Relaxed surfaces of ScBiO3 (R3c)

Miller indices refer to the conventional cell with roughly a = 5.8 Å, c = 14.3 Å. A slab's termination, or an adsorbate's site, needn't be the most stable one. Unless it was free, the lattice is the bulk crystal's, which may come from another functional.

A (01-12) slab (6 Bi, 18 O and 6 Sc atoms), relaxed in r2SCAN with the first 10 atoms held:
30
Lattice="5.7556 0 0 0 5.8439 0 0 0 25.3136" pbc="T T F"
Sc 0 0.089 11.647
O 1.103 1.983 11.55
Sc 2.878 3.011 11.647
O 1.775 4.905 11.55
O 4.202 1.54 12.192
O 4.431 4.462 12.192
Bi 0 2.637 13.409
Bi 2.878 5.559 13.409
O 0.45 0.453 13.763
O 2.428 3.375 13.763
O 4.655 1.891 7.505
O 3.978 4.813 7.505
Sc 5.632 0.047 7.696
Sc 3.001 2.969 7.696
O 1.571 1.485 8.041
O 1.306 4.407 8.041
Bi 0.089 2.604 9.311
Bi 2.789 5.526 9.311
O 5.348 0.362 9.644
O 3.285 3.284 9.644
O 4.78 2.189 15.581
O 3.853 5.111 15.581
Sc 0.055 0.14 15.781
Sc 2.822 3.062 15.781
O 1.722 1.415 16.269
O 1.156 4.337 16.269
Bi 5.608 2.743 17.515
Bi 3.026 5.665 17.515
O 5.063 0.569 17.711
O 3.571 3.491 17.711

A (11-20) slab (8 Bi, 24 O and 8 Sc atoms), relaxed in r2SCAN:
40
Lattice="5.8439 0 0 0.1753 8.2005 0 0 0 27.0829" pbc="T T F"
O 1.327 3.607 8.304
O 1.24 0.414 8.451
O 3.455 6.189 8.711
Bi 0.114 2.064 9.001
Bi 5.535 6.138 9.117
Sc 2.905 4.099 9.34
Sc 3.029 8.19 9.451
O 3.211 2.041 9.899
O 4.827 4.543 10.336
O 5.02 7.828 10.297
O 1.863 4.539 10.908
O 0.377 2.113 11.313
O 2.204 8.092 11.273
Sc 5.844 0.093 12.033
Sc 0.098 4.104 11.97
Bi 2.689 1.847 12.062
Bi 2.666 5.89 12.398
O 0.446 6.286 12.418
O 4.259 0.627 13.26
O 4.542 4.197 13.463
O 1.62 4.197 13.62
O 1.337 0.627 13.823
Bi 5.588 5.89 14.685
O 3.368 6.286 14.665
Sc 2.922 0.093 15.05
Bi 5.611 1.847 15.021
Sc 3.02 4.104 15.113
O 3.299 2.113 15.77
O 5.126 8.092 15.81
O 4.785 4.539 16.175
O 1.905 4.543 16.747
O 2.098 7.828 16.786
O 0.29 2.041 17.184
Sc 5.951 8.19 17.632
Sc 5.827 4.099 17.743
Bi 2.613 6.138 17.966
Bi 3.036 2.064 18.082
O 0.533 6.189 18.372
O 4.162 0.414 18.632
O 4.249 3.607 18.779

A (10-10) slab (14 Bi, 42 O and 14 Sc atoms), relaxed in r2SCAN with the first 26 atoms held:
70
Lattice="5.7556 0 0 0 14.4216 0 0 0 25.7506" pbc="T T F"
O 5.305 1.505 11.022
O 0.45 8.715 11.022
Bi 2.878 0.696 11.15
Sc 2.878 4.808 11.15
Bi 2.878 7.907 11.15
Sc 2.878 12.019 11.15
O 1.103 3.908 11.655
O 4.653 11.119 11.655
O 4.202 3.908 12.435
O 1.553 11.119 12.435
O 2.428 6.312 12.684
O 3.328 13.523 12.684
Sc 0 2.405 12.811
Bi 0 5.503 12.811
Sc 0 9.616 12.811
Bi 0 12.714 12.811
O 1.775 1.505 13.316
O 3.981 8.715 13.316
O 4.431 1.505 14.096
O 1.324 8.715 14.096
O 0.45 3.908 14.345
O 5.305 11.119 14.345
Sc 2.878 0.001 14.473
Bi 2.878 3.1 14.473
Sc 2.878 7.212 14.473
Bi 2.878 10.31 14.473
O 2.413 4.057 7.189
O 3.342 11.268 7.189
Bi 2.859 5.995 7.653
Bi 2.897 13.206 7.653
Sc 2.982 2.452 8.147
O 4.859 5.794 8.105
Sc 2.774 9.663 8.147
O 0.897 13.005 8.105
O 4.744 1.51 8.274
O 1.012 8.72 8.274
O 1.643 1.316 9.061
O 4.112 8.527 9.061
Sc 5.659 7.13 9.336
Sc 0.097 14.341 9.336
Bi 5.665 3.073 9.555
Bi 0.09 10.284 9.555
O 3.505 3.503 9.74
O 1.888 6.225 9.725
O 2.25 10.714 9.74
O 3.868 13.436 9.725
O 4.452 6.338 10.869
O 1.303 13.548 10.869
O 4.778 6.395 14.886
O 0.978 13.606 14.886
O 2.247 1.484 15.924
O 3.509 8.694 15.924
O 1.759 6.315 16.044
O 3.997 13.526 16.044
Bi 0.081 0.67 16.164
Bi 5.675 7.881 16.164
Sc 5.736 4.653 16.274
Sc 0.019 11.864 16.274
O 4.077 3.569 16.564
O 1.679 10.78 16.564
O 1.207 3.719 17.485
O 4.914 6.317 17.501
O 4.549 10.93 17.485
O 0.841 13.528 17.501
Sc 2.754 2.529 17.583
Sc 3.002 9.74 17.583
Bi 2.826 6.129 17.984
Bi 2.929 13.34 17.984
O 3.267 0.862 18.517
O 2.488 8.073 18.517

A (11-23) slab (10 Bi, 30 O and 10 Sc atoms), relaxed in r2SCAN with the first 19 atoms held:
50
Lattice="5.8439 0 0 2.8343 9.5576 0 0 0 26.889" pbc="T T F"
Bi 5.472 7.042 11.154
O 3.288 6.484 11.281
O 1.983 2.485 11.471
Sc 5.933 3.44 12.031
Bi 5.559 0.084 12.388
O 3.375 0.339 12.902
O 4.462 4.402 13.092
O 1.54 4.609 13.19
Sc 3.011 6.039 13.266
Bi 2.637 2.684 13.623
O 4.905 7.077 13.652
O 6.297 2.125 13.75
O 7.827 7.684 13.94
Sc 5.933 8.639 14.501
Bi 5.559 5.283 14.858
O 3.375 5.538 15.371
O 1.627 0.044 15.561
O 4.549 0.251 15.659
Sc 6.02 1.681 15.735
Bi 5.18 8.846 7.632
O 3.193 9.093 8.037
O 4.302 3.839 8.297
O 1.177 3.42 8.501
Sc 5.901 5.13 8.6
Bi 5.343 1.925 8.708
O 3.061 0.867 8.775
O 1.907 6.105 8.783
O 4.963 7.056 8.855
Sc 2.838 7.74 9.602
Bi 2.725 4.296 9.778
O 5.84 4.844 10.533
O 7.281 8.764 10.635
Sc 2.921 0.777 10.836
O 4.277 8.972 10.76
O 4.92 1.95 10.868
O 2.113 2.717 16.03
O 6.251 7.292 16.112
Bi 2.688 7.908 16.087
O 5.067 3.325 16.433
Sc 2.97 4.403 17.123
Bi 2.832 1.107 17.37
O 0.599 1.198 17.923
O 7.144 5.156 17.872
O 4.486 5.486 18.137
Sc 6.02 6.919 18.053
O 7.727 8.083 18.374
O 3.384 2.914 18.529
Bi 5.555 3.669 18.502
O 4.892 8.413 18.905
Sc 3.219 9.198 19.111
